Relaxed structures: R-3m RbSmO2(10-14) on I4/mcm Ba3SiO5(112)

3 cells of RbSmO2(10-14) on 1 of Ba3SiO5(112), with [20-2-1] along [11-1]; the film is strained by −1.2% and −4.3% in the plane and +1.9% along its normal. The learned potential PET-MAD placed the film on the substrate, for up to three pairs of terminations. DFT then relaxed up to 6 Å on each side of the interface, with the rest of the substrate held and the rest of the film rigid, and the same atoms of each slab alone.

The interface (30 Ba, 92 O, 21 Rb, 10 Si and 21 Sm atoms), relaxed in r2SCAN+rVV10:
174
Lattice="7.6082 0 0 0 10.2555 0 0 0 50.4" pbc="T T F"
Ba 6.885 0.659 6.753
O 4.858 2.615 6.949
Ba 4.019 5.112 6.91
Ba 0.96 7.552 7.892
O 6.074 8.958 7.858
O 6.083 6.344 8.007
O 3.689 7.572 8.026
O 1.148 0.052 8.212
O 1.861 5.057 8.168
Si 5.233 2.584 8.528
Si 5.267 7.684 8.459
O 6.857 2.461 8.713
Ba 1.876 2.54 8.795
O 4.534 1.314 9.287
O 4.634 3.926 9.256
O 5.251 7.791 10.102
Ba 3.133 9.604 10.148
Ba 6.911 5.059 10.294
Ba 3.138 5.839 10.365
Ba 6.909 10.253 10.371
O 0.89 7.673 10.534
O 1.75 1.252 11.491
O 1.756 3.869 11.487
Ba 4.349 2.553 11.715
O 7.036 2.576 11.901
O 4.848 0 12.183
Si 1.044 2.564 12.183
O 4.848 5.128 12.183
Si 1.044 7.692 12.183
O 2.656 7.692 12.49
Ba 5.32 7.692 12.7
O 0.318 6.378 12.846
O 0.318 9.005 12.846
O 1.203 2.564 13.816
Ba 2.772 0 14.077
Ba 6.576 0.7 14.077
Ba 6.576 4.428 14.077
Ba 2.772 5.128 14.077
O 4.342 2.564 14.337
O 5.227 6.378 15.308
O 5.227 9.005 15.308
Ba 0.225 7.692 15.454
O 2.888 7.692 15.663
O 0.696 0 15.971
Si 4.5 2.564 15.971
O 0.696 5.128 15.971
Si 4.5 7.692 15.971
O 6.112 2.564 16.278
Ba 1.168 2.564 16.488
O 3.773 1.25 16.634
O 3.773 3.877 16.634
O 4.659 7.692 17.604
Ba 6.228 0 17.865
Ba 6.228 5.128 17.865
Ba 2.424 5.827 17.865
Ba 2.424 9.556 17.865
O 0.19 7.692 18.125
O 1.075 1.25 19.096
O 1.075 3.877 19.096
Ba 3.681 2.564 19.242
O 6.344 2.564 19.451
O 4.154 5.14 19.747
O 4.144 0.008 19.77
Si 0.349 2.564 19.769
Si 0.365 7.701 19.757
O 1.978 7.707 20.027
Ba 4.626 7.705 20.265
O 7.247 9.006 20.438
O 7.264 6.394 20.458
O 0.518 2.572 21.41
Ba 2.071 0.031 21.542
Ba 5.9 4.388 21.585
Ba 2.111 5.141 21.684
Ba 5.869 0.688 21.77
O 3.773 2.654 21.834
O 4.356 6.349 22.778
O 4.5 8.938 22.848
Ba 7.103 7.62 22.982
O 2.1 7.804 23.134
Si 3.747 2.571 23.475
Si 3.689 7.675 23.494
O 7.49 10.17 23.641
O 7.214 5.154 23.734
O 2.962 1.224 23.902
O 5.315 2.613 23.965
O 2.942 3.867 24.068
Ba 0.539 2.785 24.3
Ba 5.008 5.109 25.019
O 3.874 7.58 25.133
Ba 1.712 9.669 25.058
Rb 5.326 0.136 25.486
O 1.458 2.013 26.981
Rb 6.741 7.337 27.389
O 1.421 8.855 27.447
O 1.409 5.491 27.545
Sm 2.96 7.183 27.535
Rb 6.729 3.458 27.627
Sm 2.813 3.744 27.675
O 4.528 5.374 27.738
O 4.394 9.002 27.942
Sm 2.806 0.376 27.959
O 4.394 2.032 27.952
O 2.966 3.743 29.946
O 3.065 7.161 29.902
O 2.953 0.365 30.148
Rb 0.765 5.52 30.236
Sm 4.592 5.464 30.204
Rb 0.685 8.863 30.196
Sm 4.62 8.879 30.243
Rb 0.676 2.03 30.301
Sm 4.615 2.049 30.276
O 6.134 3.755 30.499
O 6.113 7.16 30.49
O 6.121 0.35 30.577
O 4.693 2.003 32.669
O 4.693 5.422 32.669
O 4.693 8.84 32.669
Rb 2.393 0.363 32.906
Sm 6.196 0.363 32.905
Rb 2.393 3.781 32.906
Sm 6.196 3.782 32.905
Rb 2.393 7.2 32.906
Sm 6.196 7.2 32.905
O 0.093 2.141 33.142
O 0.093 5.559 33.142
O 0.093 8.978 33.142
O 6.33 0.294 35.331
O 6.33 3.713 35.331
O 6.33 7.131 35.331
Sm 0.224 2.073 35.568
Rb 4.03 2.072 35.569
Sm 0.224 5.491 35.568
Rb 4.03 5.49 35.569
Sm 0.224 8.91 35.568
Rb 4.03 8.909 35.569
O 1.73 0.431 35.804
O 1.73 3.85 35.804
O 1.73 7.269 35.804
O 0.359 2.003 37.993
O 0.359 5.422 37.993
O 0.359 8.84 37.993
Sm 1.861 0.363 38.23
Rb 5.667 0.363 38.231
Sm 1.861 3.782 38.23
Rb 5.667 3.781 38.231
Sm 1.861 7.2 38.23
Rb 5.667 7.2 38.231
O 3.366 2.141 38.467
O 3.366 5.559 38.467
O 3.366 8.978 38.467
O 1.936 0.393 40.522
O 1.936 3.811 40.522
O 1.936 7.23 40.522
Sm 3.397 2.104 40.815
Rb 7.308 2.1 40.812
Sm 3.397 5.523 40.815
Rb 7.308 5.519 40.812
Sm 3.397 8.941 40.815
Rb 7.308 8.937 40.812
O 4.939 0.394 41.032
O 4.939 3.812 41.032
O 4.939 7.231 41.032
O 3.542 2.107 43.099
O 3.542 5.526 43.099
O 3.542 8.944 43.099
Sm 5.114 0.394 43.212
Sm 5.114 3.813 43.212
Sm 5.114 7.231 43.212
O 6.512 2.106 43.479
O 6.512 5.525 43.479
O 6.512 8.943 43.479
Rb 1.259 0.397 43.775
Rb 1.259 3.815 43.775
Rb 1.259 7.234 43.775

The strained slab of R-3m RbSmO2(10-14) alone (42 O, 21 Rb and 21 Sm atoms), relaxed in r2SCAN+rVV10:
84
Lattice="7.6082 0 0 0 10.2555 0 0 0 30.24" pbc="T T F"
Rb 6.63 0.373 6.832
Rb 6.63 3.791 6.832
Rb 6.63 7.21 6.832
O 1.308 2.082 7.067
O 1.308 5.501 7.067
O 1.308 8.919 7.067
Sm 2.774 0.373 7.316
Sm 2.774 3.791 7.316
Sm 2.774 7.21 7.316
O 4.398 2.081 7.441
O 4.398 5.5 7.441
O 4.398 8.918 7.441
O 2.943 0.374 9.557
O 2.943 3.792 9.557
O 2.943 7.211 9.557
Rb 0.661 2.086 9.825
Sm 4.561 2.083 9.789
Rb 0.661 5.505 9.825
Sm 4.561 5.501 9.789
Rb 0.661 8.923 9.825
Sm 4.561 8.919 9.789
O 6.07 0.373 10.063
O 6.07 3.792 10.063
O 6.07 7.21 10.063
O 4.635 2.039 12.219
O 4.635 5.458 12.219
O 4.635 8.877 12.219
Rb 2.334 0.399 12.457
Sm 6.137 0.4 12.456
Rb 2.334 3.817 12.457
Sm 6.137 3.818 12.456
Rb 2.334 7.236 12.457
Sm 6.137 7.237 12.456
O 0.034 2.177 12.692
O 0.034 5.595 12.692
O 0.034 9.014 12.692
O 6.271 0.33 14.882
O 6.271 3.749 14.882
O 6.271 7.167 14.882
Sm 0.166 2.109 15.118
Rb 3.971 2.108 15.119
Sm 0.166 5.527 15.118
Rb 3.971 5.527 15.119
Sm 0.166 8.946 15.118
Rb 3.971 8.945 15.119
O 1.671 0.468 15.355
O 1.671 3.886 15.355
O 1.671 7.305 15.355
O 0.3 2.039 17.544
O 0.3 5.458 17.544
O 0.3 8.877 17.544
Sm 1.802 0.4 17.78
Rb 5.608 0.399 17.781
Sm 1.802 3.818 17.78
Rb 5.608 3.817 17.781
Sm 1.802 7.237 17.78
Rb 5.608 7.236 17.781
O 3.308 2.177 18.017
O 3.308 5.595 18.017
O 3.308 9.014 18.017
O 1.877 0.429 20.072
O 1.877 3.847 20.072
O 1.877 7.266 20.072
Sm 3.339 2.14 20.365
Rb 7.249 2.136 20.363
Sm 3.339 5.559 20.365
Rb 7.249 5.555 20.363
Sm 3.339 8.977 20.365
Rb 7.249 8.973 20.363
O 4.88 0.43 20.582
O 4.88 3.848 20.582
O 4.88 7.267 20.582
O 3.483 2.143 22.65
O 3.483 5.562 22.65
O 3.483 8.98 22.65
Sm 5.055 0.43 22.762
Sm 5.055 3.849 22.762
Sm 5.055 7.267 22.762
O 6.454 2.142 23.03
O 6.454 5.561 23.03
O 6.454 8.979 23.03
Rb 1.2 0.433 23.325
Rb 1.2 3.852 23.325
Rb 1.2 7.27 23.325
